Relaxed structures from a DFT study of an O vacancy near the interface of amorphous Al2O3 on amorphous In3GaZn2O8

They can include metastable forms and reference structures, such as a clean host or a free molecule. Learned potentials proposed many of the starting structures, and made any amorphous part.

A periodic cell (Al52Ga10In30O157Zn20), relaxed in r2SCAN:
269
Lattice="11 0 0 0 11 0 0 0 26.1985" pbc="T T T"
O 7.566 9.481 0.213
O 0.293 10.082 0.325
In 8.27 3.501 0.448
O 5.563 7.205 0.634
Zn 3.513 0.357 0.653
In 2.625 3.792 0.653
Zn 6.932 0.226 0.798
O 9.293 5.16 1.036
Ga 5.78 5.313 1.053
In 3.484 7.474 1.083
O 1.321 7.745 1.144
In 9.383 9.076 1.109
O 6.08 3.164 1.158
O 3.911 5.25 1.449
In 0.148 6.019 1.444
Zn 0.082 2.513 1.716
O 3.272 9.713 1.694
O 9.231 2.232 1.76
O 3.298 2.019 1.863
Zn 1.361 9.659 2.03
O 1.11 4.048 2.291
O 5.88 0.081 2.432
O 9.491 7.473 2.422
O 0.886 0.823 2.571
O 8.87 10.499 2.597
Zn 8.502 5.712 2.738
In 5.356 2.091 2.772
O 6.568 5.656 2.761
O 3.935 7.311 3.149
Zn 4.163 5.196 3.438
Ga 10.351 0.112 3.492
Ga 2.378 1.554 3.468
In 4.324 9.483 3.528
Zn 8.883 2.719 3.585
O 0.612 6.536 3.642
O 0.262 9.454 3.667
O 7.176 1.947 3.949
O 9.482 4.496 4.04
O 4.738 3.505 4.167
Ga 10.219 7.739 4.152
O 6.173 8.92 4.216
In 7.293 10.691 4.176
O 3.596 0.391 4.256
In 0.692 4.466 4.344
Zn 2.357 7.147 4.32
O 10.058 1.481 4.634
In 6.456 6.894 4.597
O 2.712 5.308 4.846
O 1.794 2.591 4.882
O 8.575 7.127 5.029
O 2.98 8.752 5.235
Zn 1.204 9.497 5.412
In 6.316 2.872 5.626
O 8.84 10.145 5.624
O 6.875 4.99 5.686
O 10.87 8.102 5.93
Zn 4.326 0.495 6.05
O 6.352 0.484 6
In 8.986 4.964 6.093
In 3.14 3.91 6.239
O 0.152 4.851 6.329
O 5.174 6.921 6.279
In 9.178 1.024 6.507
Zn 1.177 1.607 6.519
O 4.513 2.379 6.605
O 8.131 2.937 6.757
In 8.897 8.397 6.891
O 1.161 10.674 6.893
Zn 0.407 6.572 7.096
In 3.911 8.254 7.139
Zn 5.884 5.471 7.33
O 10.613 2.05 7.496
O 4.307 10.299 7.62
O 9.377 6.402 7.676
O 2.13 2.83 7.756
O 1.81 7.757 7.884
O 7.173 8.721 8.023
In 6.449 10.744 8.013
O 4.181 4.712 8.079
Ga 0.937 9.462 8.233
O 8.378 0.543 8.417
In 4.008 2.518 8.704
O 10.185 9.116 8.795
O 5.961 1.702 8.915
In 7.795 2.764 8.87
O 6.838 4.806 8.925
In 0.377 3.007 9.124
Zn 8.644 5.582 9.279
O 4.386 8.02 9.258
O 9.447 3.839 9.75
Zn 2.276 7.479 9.837
O 1.813 9.628 9.858
In 3.953 10.094 9.87
O 3.253 1.059 10.001
In 6.567 8.161 9.962
In 4.815 5.187 10.057
In 9.249 0.068 10.229
O 6.078 10.215 10.205
O 10.857 1.315 10.377
O 1.804 3.723 10.431
O 8.504 7.18 10.435
Ga 10.16 8.028 10.352
O 0.525 6.873 10.635
Zn 1.495 0.413 10.671
O 4.619 3.231 10.715
Zn 5.956 1.616 10.921
O 7.954 1.674 10.906
O 3.193 6.278 11.065
O 6.017 6.458 11.168
O 9.839 9.491 11.529
Ga 2.994 2.731 11.578
In 9.232 2.943 11.915
In 1.407 5.279 11.895
O 3.733 9.505 11.994
Zn 7.869 6.362 12.164
O 2.1 1.264 12.326
In 4.485 7.445 12.298
O 10.819 3.997 12.546
O 6.255 8.559 12.637
O 5.292 1.217 12.677
O 7.962 4.523 12.66
Zn 5.503 10.33 12.758
O 2.897 4.052 12.863
O 9.998 1.341 13.3
Ga 9.91 8.943 13.31
O 8.687 7.54 13.521
Ga 0.823 1.395 13.602
In 2.449 9.44 13.621
O 0.613 8.341 13.696
O 3.388 7.509 13.993
O 0.941 5.635 14.066
Ga 5.879 2.013 14.201
O 5.651 3.858 14.257
Al 7.471 4.182 14.315
Al 10.986 4.199 14.291
Zn 3.811 4.441 14.405
O 7.695 2.385 14.46
In 7.104 8.505 14.563
O 1.281 10.888 14.556
O 6.298 10.436 14.652
O 0.911 2.787 14.771
O 9.381 9.906 14.822
Al 0.754 7.088 14.948
In 9.159 1.072 15.236
O 9.44 4.429 15.197
O 7.246 5.687 15.351
O 3.087 9.383 15.689
O 10.208 7.252 15.838
Al 3.628 7.633 15.844
O 5.227 1.564 15.929
O 4.016 5.771 15.899
O 5.603 7.679 15.927
Al 8.912 6.037 15.965
O 1.913 6.936 16.234
Al 1.828 10.498 16.245
Al 6.105 0.045 16.272
O 3.006 3.537 16.278
Al 9.757 8.944 16.297
Al 5.729 5.855 16.398
Al 1.269 2.65 16.547
O 8.078 8.397 16.611
Al 2.309 5.21 16.673
O 7.792 0.387 16.753
O 2.101 1.117 16.819
O 10.405 2.045 16.81
O 0.608 4.39 16.787
O 0.28 9.696 16.921
Al 4.529 2.874 16.953
Al 9.785 3.718 17.201
O 5.71 4.194 17.23
O 5.485 9.831 17.389
Al 6.522 8.268 17.487
O 8.856 5.266 17.557
O 8.024 2.93 17.734
O 3.844 7.73 17.881
O 6.569 6.427 17.97
Al 7.254 4.482 18.108
O 2.593 10.237 18.187
Al 7.854 1.276 18.276
Al 4.078 9.386 18.346
O 2.465 5.298 18.438
O 4.184 2.048 18.453
O 1.429 2.651 18.591
Al 2.522 1.139 18.652
Al 0.832 9.625 18.653
O 10.207 3.62 19.019
Al 2.677 6.949 18.96
O 6.43 0.649 19.138
Al 10.783 1.9 19.193
Al 1.105 4.364 19.212
O 1.31 8.014 19.185
O 6.802 8.575 19.243
O 9.261 0.894 19.259
O 10.163 9.161 19.33
O 0.791 0.291 19.375
O 0.095 5.791 19.613
Al 7.189 6.836 19.691
O 7.484 4.777 19.864
Al 9.424 5.073 19.913
Al 5.043 1.593 19.974
O 8.913 6.847 20.001
Al 10.641 7.499 19.959
O 4.489 9.396 20.137
Al 6.346 10.046 20.266
Al 9.458 10.453 20.268
O 3.269 0.938 20.398
O 3.394 6.745 20.564
O 0.199 2.047 20.913
O 1.858 4.186 20.943
O 5.907 6.428 20.875
O 5.902 2.874 20.974
O 7.948 10.253 21.067
Al 0.983 0.386 21.245
Al 6.101 4.673 21.34
Al 4.773 7.791 21.28
O 5.533 0.417 21.367
O 1.992 9.889 21.481
Al 3.718 10.527 21.486
O 9.805 4.67 21.615
Al 2.903 5.444 21.675
O 0.045 7.562 21.702
O 10.445 10.589 21.729
O 6.113 8.816 21.957
Al 1.147 2.939 22.053
Al 6.503 1.721 22.317
O 4.359 4.593 22.255
Al 1.656 8.251 22.354
Al 0.063 5.789 22.494
O 3.561 8.331 22.562
Al 7.483 9.605 22.636
O 8.183 2.318 22.69
O 1.811 6.342 22.747
O 1.404 1.259 22.788
O 7.164 4.89 22.841
Al 8.803 4.135 22.977
O 0.619 4.013 23.32
Al 10.355 9.964 23.34
O 3.942 10.976 23.275
O 8.919 8.916 23.439
O 6.992 0.097 23.548
Al 4.084 3.374 23.567
O 5.651 2.463 23.726
Al 2.788 1.212 23.815
O 9.781 5.889 23.763
O 0.777 9.039 23.863
O 4.967 6.492 24.102
Al 6.5 5.776 24.243
Al 4.088 7.954 24.19
Al 8.637 1.581 24.254
Al 5.368 10.835 24.32
O 10.04 0.406 24.436
Al 9.192 7.383 24.404
O 9.357 3.362 24.613
O 7.506 7.144 24.826
O 5.327 9.136 24.816
Al 0.096 3.84 24.974
O 2.228 0.525 25.349
O 2.762 8.06 25.331
O 4.107 3.488 25.391
Al 0.482 0.614 25.578
Al 5.723 2.598 25.598
O 6.637 4.66 25.618
Al 0.989 8.472 25.619
O 7.526 1.74 25.657
O 10.247 7.828 25.734
O 5.154 0.79 25.817
Al 6.502 8.241 25.804
O 0.448 2.347 25.95
O 1.044 4.957 25.962

A periodic cell (Al52Ga10In30O157Zn20), relaxed in r2SCAN:
269
Lattice="11 0 0 0 11 0 0 0 26.1985" pbc="T T T"
O 7.549 9.486 0.239
O 0.323 10.083 0.186
In 8.285 3.538 0.375
O 5.506 7.168 0.566
Zn 3.58 0.356 0.727
In 2.59 3.766 0.65
Zn 6.919 0.254 0.79
O 9.212 5.23 0.997
Ga 5.739 5.288 1.042
In 3.448 7.474 1.092
O 1.295 7.743 1.128
In 9.412 9.123 1.068
O 6.038 3.238 1.155
O 3.864 5.242 1.443
In 0.1 6.02 1.41
Zn 0.087 2.387 1.595
O 9.215 2.267 1.703
O 3.277 9.69 1.724
O 3.314 2.038 1.912
Zn 1.341 9.748 1.937
O 1.046 3.979 2.253
O 5.87 0.122 2.433
O 9.465 7.511 2.4
O 0.886 0.79 2.572
O 8.875 10.525 2.579
Zn 8.462 5.749 2.718
In 5.366 2.139 2.77
O 6.526 5.687 2.75
O 3.928 7.291 3.156
Zn 4.149 5.203 3.43
Ga 10.345 0.096 3.519
Ga 2.367 1.544 3.474
Zn 8.891 2.733 3.525
O 0.584 6.514 3.607
O 0.269 9.444 3.637
In 4.286 9.463 3.562
O 7.183 1.974 3.944
O 9.449 4.517 4.007
Ga 10.213 7.746 4.115
In 7.279 10.708 4.146
O 4.732 3.525 4.195
O 6.156 8.937 4.217
O 3.548 0.36 4.291
In 0.661 4.438 4.303
Zn 2.321 7.128 4.296
O 10.057 1.507 4.616
In 6.431 6.905 4.588
O 2.675 5.293 4.826
O 1.783 2.582 4.885
O 8.558 7.139 5.01
O 2.959 8.713 5.241
Zn 1.198 9.497 5.385
In 6.322 2.882 5.627
O 8.852 10.164 5.583
O 6.863 5.002 5.683
O 10.862 8.1 5.904
O 6.359 0.496 5.994
Zn 4.327 0.499 6.052
In 8.972 4.993 6.058
In 3.142 3.893 6.203
O 0.125 4.844 6.298
O 5.174 6.936 6.288
In 9.159 1.047 6.48
Zn 1.179 1.592 6.518
O 4.519 2.378 6.614
O 8.138 2.957 6.758
In 8.891 8.409 6.853
O 1.195 10.658 6.879
Zn 0.401 6.566 7.065
In 3.891 8.253 7.14
Zn 5.875 5.474 7.325
O 10.62 1.978 7.526
O 4.307 10.301 7.624
O 2.124 2.839 7.744
O 9.374 6.421 7.66
O 1.789 7.752 7.89
O 7.182 8.736 8.008
In 6.44 10.752 8.009
O 4.176 4.715 8.077
Ga 0.935 9.466 8.228
O 8.365 0.554 8.398
In 4 2.534 8.702
O 10.181 9.148 8.808
O 5.952 1.707 8.925
In 7.789 2.769 8.864
O 6.836 4.815 8.925
In 0.377 3.011 9.109
Zn 8.647 5.592 9.257
O 4.375 8.022 9.257
O 9.449 3.847 9.737
Zn 2.276 7.488 9.838
In 6.566 8.155 9.932
O 1.811 9.646 9.855
In 3.949 10.108 9.871
O 3.241 1.08 10.013
In 4.815 5.199 10.051
In 9.265 0.063 10.188
O 6.073 10.202 10.207
O 10.844 1.343 10.412
O 1.801 3.731 10.423
O 8.507 7.184 10.429
Ga 10.16 8.041 10.356
Zn 1.482 0.423 10.687
O 4.62 3.245 10.722
O 0.528 6.892 10.652
Zn 5.959 1.639 10.926
O 7.959 1.67 10.899
O 3.197 6.288 11.072
O 6.021 6.47 11.167
O 9.847 9.503 11.536
Ga 2.988 2.733 11.565
In 9.254 2.931 11.888
In 1.412 5.291 11.888
O 3.734 9.516 12
Zn 7.878 6.367 12.161
O 2.096 1.276 12.341
In 4.49 7.459 12.299
O 10.821 4.01 12.527
O 5.306 1.21 12.679
O 7.994 4.527 12.682
O 6.26 8.555 12.669
Zn 5.526 10.326 12.745
O 2.881 4.051 12.859
O 10.021 1.38 13.336
Ga 9.922 8.944 13.314
O 8.702 7.542 13.522
Ga 0.846 1.422 13.642
In 2.461 9.458 13.641
O 0.625 8.354 13.727
O 3.401 7.527 14.001
O 0.934 5.634 14.086
Ga 5.885 1.984 14.215
O 5.636 3.837 14.24
Al 7.43 4.171 14.303
Al 10.976 4.198 14.261
Zn 3.807 4.428 14.395
O 7.692 2.392 14.494
In 7.136 8.522 14.579
O 1.304 10.912 14.588
O 6.329 10.46 14.659
O 0.935 2.835 14.805
O 9.393 9.897 14.839
Al 0.758 7.089 14.966
In 9.16 1.061 15.244
O 9.525 4.414 15.296
O 7.28 5.641 15.385
O 3.101 9.394 15.711
Al 3.649 7.645 15.845
O 5.23 1.553 15.944
O 4.043 5.771 15.882
O 10.218 7.24 15.875
O 5.629 7.669 15.931
Al 8.943 6.001 16.023
O 1.937 6.93 16.232
Al 6.124 0.042 16.29
O 3.014 3.536 16.292
Al 9.772 8.942 16.328
Al 1.841 10.505 16.279
Al 5.748 5.847 16.406
Al 1.268 2.639 16.58
O 8.089 8.395 16.631
Al 2.389 5.226 16.676
O 7.812 0.372 16.776
O 10.413 2.032 16.787
O 2.103 1.121 16.868
O 0.294 9.705 16.947
Al 4.523 2.852 16.971
O 0.665 4.367 17.002
Al 9.743 3.648 17.234
O 5.699 4.18 17.235
O 5.499 9.824 17.393
Al 6.529 8.258 17.498
O 8.852 5.225 17.625
O 8.013 2.904 17.75
O 3.867 7.741 17.887
O 6.577 6.409 17.982
Al 7.225 4.454 18.127
O 2.596 10.241 18.217
Al 7.867 1.251 18.305
O 2.541 5.335 18.434
Al 4.091 9.398 18.358
O 4.181 2.033 18.471
Al 2.521 1.128 18.724
O 1.425 2.62 18.691
Al 0.844 9.632 18.691
Al 1.043 4.442 18.959
Al 2.709 6.976 18.985
O 6.431 0.632 19.146
O 10.186 3.538 19.084
O 1.324 8.017 19.2
O 9.28 0.88 19.292
Al 10.829 1.847 19.306
O 6.813 8.558 19.252
O 10.139 9.121 19.285
O 10.96 5.825 19.356
O 0.793 0.268 19.481
Al 7.171 6.826 19.721
Al 9.38 5.07 19.838
O 7.472 4.751 19.876
Al 10.625 7.475 19.917
Al 5.036 1.564 19.984
O 8.879 6.823 20.127
O 4.506 9.389 20.144
Al 6.344 10.024 20.282
Al 9.447 10.399 20.254
O 3.31 0.914 20.433
O 3.371 6.782 20.613
O 1.628 4.447 20.831
O 5.865 6.399 20.863
O 5.877 2.87 20.951
O 0.235 1.96 21.103
O 7.941 10.246 21.065
Al 6.034 4.653 21.338
Al 4.78 7.775 21.331
O 5.56 0.403 21.39
Al 0.932 0.343 21.471
O 1.993 9.898 21.492
Al 3.734 10.487 21.516
O 9.899 4.497 21.577
O 0.124 7.501 21.634
Al 0.455 3.508 21.728
Al 2.84 5.464 21.681
O 10.397 10.483 21.718
O 6.135 8.798 21.96
O 4.243 4.511 22.215
Al 6.466 1.746 22.295
Al 1.691 8.279 22.354
Al 0.139 5.959 22.635
O 3.582 8.429 22.557
Al 7.489 9.61 22.644
O 8.139 2.336 22.691
O 7.131 4.896 22.805
O 1.882 6.421 22.852
Al 8.758 4.156 22.996
O 1.07 0.675 23.327
O 0.66 4.147 23.321
O 3.942 10.963 23.29
O 8.904 8.901 23.436
Al 10.349 9.975 23.373
Al 3.961 3.27 23.523
O 7.021 0.115 23.584
O 9.674 5.948 23.631
O 5.58 2.435 23.696
Al 2.703 1.118 23.84
O 0.722 8.921 23.835
O 4.952 6.542 23.92
Al 8.481 1.451 24.221
Al 6.447 5.791 24.205
Al 4.086 7.995 24.186
Al 5.359 10.873 24.347
Al 9.134 7.4 24.411
O 9.837 0.321 24.488
O 9.362 3.421 24.578
O 7.461 7.133 24.839
O 5.334 9.161 24.823
Al 0.109 3.795 24.946
Al 0.561 0.595 25.255
O 4.034 3.482 25.345
O 2.764 8.069 25.328
O 2.347 0.558 25.486
O 6.556 4.634 25.544
O 7.473 1.811 25.644
Al 5.691 2.665 25.574
Al 0.977 8.451 25.601
O 10.222 7.783 25.732
O 5.187 0.82 25.846
O 0.456 2.293 25.837
Al 6.487 8.252 25.825
O 0.995 4.94 25.953

A periodic cell (Al52Ga10In30O157Zn20), relaxed in r2SCAN:
269
Lattice="11 0 0 0 11 0 0 0 26.1985" pbc="T T T"
O 0.231 10.021 0.216
O 7.531 9.491 0.266
In 8.214 3.519 0.392
In 2.555 3.758 0.597
O 5.536 7.247 0.653
Zn 6.877 0.24 0.795
Zn 3.647 0.357 0.861
O 1.502 7.589 0.878
O 9.216 5.166 1.014
Ga 5.731 5.291 1.045
In 9.36 9.113 1.1
O 5.963 3.22 1.155
In 3.544 7.479 1.215
O 3.86 5.24 1.416
In 0.095 6.033 1.357
Zn 0.037 2.449 1.623
O 9.175 2.229 1.692
O 3.276 9.63 1.799
O 3.303 2.055 1.934
Zn 1.357 9.885 1.884
O 1.057 3.986 2.246
O 5.819 0.12 2.45
O 9.501 7.476 2.385
O 0.865 0.816 2.562
O 8.848 10.512 2.611
O 6.543 5.659 2.733
Zn 8.476 5.729 2.721
In 5.353 2.144 2.796
O 4.01 7.242 3.253
Zn 4.131 5.171 3.43
Ga 10.331 0.084 3.524
Ga 2.342 1.579 3.483
Zn 8.887 2.728 3.522
O 0.638 6.542 3.543
O 0.288 9.444 3.579
In 4.294 9.485 3.639
O 7.176 1.98 3.941
O 9.462 4.507 4.004
Ga 10.236 7.73 4.096
O 4.725 3.526 4.21
O 6.17 8.941 4.237
In 7.274 10.719 4.16
O 3.507 0.38 4.309
In 0.667 4.465 4.287
Zn 2.347 7.128 4.34
O 10.059 1.508 4.604
In 6.411 6.896 4.567
O 2.667 5.291 4.835
O 1.767 2.61 4.889
O 8.561 7.135 4.979
O 2.953 8.735 5.248
Zn 1.188 9.518 5.354
In 6.318 2.89 5.633
O 8.865 10.177 5.575
O 6.862 5.012 5.675
O 10.871 8.103 5.866
O 6.333 0.504 5.98
Zn 4.3 0.532 6.068
In 8.974 4.996 6.052
In 3.128 3.917 6.233
O 0.131 4.878 6.276
O 5.157 6.936 6.276
In 9.182 1.057 6.478
Zn 1.175 1.609 6.514
O 4.516 2.404 6.62
O 8.136 2.961 6.74
In 8.888 8.413 6.826
O 1.152 10.675 6.85
Zn 0.401 6.586 7.066
In 3.902 8.268 7.145
Zn 5.87 5.488 7.32
O 10.617 2.045 7.498
O 9.375 6.435 7.642
O 4.297 10.316 7.619
O 2.129 2.829 7.747
O 1.795 7.771 7.864
O 7.172 8.738 7.974
In 6.439 10.761 7.994
O 4.173 4.733 8.086
Ga 0.941 9.482 8.208
O 8.37 0.553 8.373
In 4.004 2.552 8.714
In 7.786 2.773 8.845
O 10.186 9.152 8.776
O 5.954 1.713 8.908
O 6.836 4.827 8.91
In 0.387 3.021 9.115
Zn 8.65 5.598 9.242
O 4.377 8.044 9.25
O 9.445 3.849 9.698
Zn 2.293 7.513 9.816
O 1.824 9.658 9.829
In 6.574 8.168 9.911
In 3.964 10.119 9.884
O 3.267 1.086 10.018
In 4.838 5.203 10.063
In 9.27 0.062 10.168
O 6.09 10.213 10.181
Ga 10.168 8.047 10.326
O 10.86 1.33 10.362
O 1.861 3.735 10.383
O 8.514 7.199 10.398
O 0.541 6.9 10.598
Zn 1.499 0.43 10.665
O 4.648 3.248 10.724
Zn 5.965 1.624 10.92
O 7.958 1.655 10.862
O 3.215 6.314 11.055
O 6.023 6.506 11.154
O 9.864 9.508 11.508
Ga 3.011 2.739 11.57
In 9.223 2.942 11.846
In 1.444 5.307 11.83
O 3.723 9.538 12.015
Zn 7.88 6.376 12.131
O 2.095 1.285 12.321
In 4.486 7.483 12.305
O 10.847 3.997 12.379
O 7.923 4.511 12.555
O 5.301 1.23 12.683
O 6.24 8.58 12.679
O 2.907 4.079 12.841
Zn 5.513 10.35 12.81
O 9.994 1.379 13.277
Ga 9.912 8.959 13.291
O 8.693 7.562 13.477
Ga 0.809 1.423 13.584
O 0.616 8.386 13.733
In 2.451 9.474 13.662
O 0.895 5.67 13.984
O 3.392 7.535 14.012
Al 10.944 4.227 14.104
Ga 5.877 2.054 14.2
O 5.67 3.898 14.23
Al 7.523 4.215 14.253
Zn 3.832 4.479 14.376
O 7.689 2.41 14.451
In 7.124 8.494 14.582
O 1.309 10.963 14.595
O 0.918 2.887 14.689
O 6.354 10.453 14.677
O 9.398 9.912 14.815
O 9.417 4.516 14.934
Al 0.734 7.083 14.937
In 9.112 1.061 15.2
O 7.264 5.705 15.33
O 3.031 9.378 15.743
O 10.186 7.243 15.849
O 5.231 1.562 15.921
O 4.031 5.758 15.909
Al 8.964 5.938 15.927
Al 3.616 7.623 15.862
O 5.597 7.678 15.937
O 1.895 6.862 16.216
Al 6.138 0.058 16.297
O 2.993 3.51 16.262
Al 9.746 8.951 16.309
Al 1.792 10.53 16.296
Al 1.192 2.635 16.435
Al 5.758 5.842 16.378
O 10.362 2.059 16.641
O 8.057 8.473 16.624
Al 2.348 5.171 16.701
O 7.819 0.386 16.81
O 2.004 1.158 16.914
Al 4.522 2.858 16.949
O 0.633 4.272 17.042
O 0.254 9.724 16.961
O 5.729 4.163 17.202
Al 9.777 3.533 17.448
O 5.468 9.847 17.394
O 8.874 5.112 17.493
Al 6.511 8.27 17.485
O 8.03 2.857 17.863
O 6.606 6.4 17.945
O 3.823 7.747 17.871
Al 7.249 4.432 18.106
O 2.555 10.273 18.229
Al 4.051 9.409 18.338
Al 7.918 1.204 18.377
O 4.191 2.027 18.451
O 2.528 5.287 18.451
Al 2.519 1.152 18.738
Al 0.805 9.635 18.705
O 1.424 2.574 18.929
Al 2.68 6.946 18.959
Al 1.102 4.369 19.141
O 6.457 0.598 19.19
O 10.181 3.474 19.232
O 1.311 8.009 19.172
O 6.778 8.539 19.244
O 10.132 9.103 19.308
O 9.327 0.901 19.421
O 10.993 5.751 19.39
O 0.768 0.195 19.652
Al 10.899 1.867 19.68
Al 7.182 6.801 19.675
O 7.47 4.758 19.857
Al 10.632 7.427 19.883
Al 5.055 1.554 19.966
Al 9.398 5.043 19.955
O 8.892 6.82 20.011
O 4.487 9.383 20.132
Al 6.353 9.994 20.291
Al 9.47 10.364 20.306
O 3.338 0.892 20.41
O 3.388 6.755 20.558
O 1.766 4.385 20.947
O 5.895 6.406 20.853
O 5.883 2.851 20.956
O 7.944 10.203 21.079
Al 4.79 7.782 21.232
Al 6.081 4.657 21.346
O 5.532 0.373 21.41
O 0.505 1.901 21.422
Al 3.776 10.521 21.503
Al 0.948 0.186 21.563
O 9.775 4.658 21.628
O 0.141 7.362 21.584
Al 2.95 5.484 21.717
O 2.06 9.819 21.655
O 10.374 10.438 21.799
O 6.123 8.795 21.958
Al 1.557 3.081 22.195
Al 6.482 1.712 22.277
O 4.4 4.591 22.281
Al 1.647 8.071 22.359
Al 0.101 5.689 22.502
O 3.605 8.233 22.521
O 8.101 2.374 22.701
Al 7.494 9.588 22.674
O 7.121 4.905 22.853
O 1.864 6.295 22.869
Al 8.781 4.17 23.009
O 0.579 4.015 23.321
O 3.912 10.843 23.335
Al 3.874 3.184 23.419
O 7.061 0.146 23.541
O 8.896 8.908 23.525
Al 10.366 10.009 23.486
O 1.017 0.175 23.613
O 5.418 2.186 23.668
O 9.772 5.868 23.756
O 0.578 8.683 23.824
Al 4.178 8.101 24.147
Al 8.475 1.531 24.243
Al 6.411 5.784 24.238
Al 5.407 0.024 24.302
O 4.895 6.566 24.264
Al 2.509 10.452 24.291
Al 9.186 7.352 24.425
O 9.782 0.385 24.588
O 9.302 3.369 24.628
O 5.448 9.239 24.753
O 7.484 7.096 24.856
Al 0.039 3.841 24.952
O 2.751 8.774 25.038
O 3.927 3.345 25.254
Al 0.497 0.658 25.369
O 7.379 1.827 25.625
Al 5.6 2.629 25.584
O 6.485 4.606 25.558
Al 0.898 8.404 25.584
O 2.271 0.396 25.73
O 10.19 7.714 25.838
Al 6.503 8.257 25.792
O 5.158 0.788 25.895
O 0.494 2.353 25.873
O 0.982 4.956 25.937
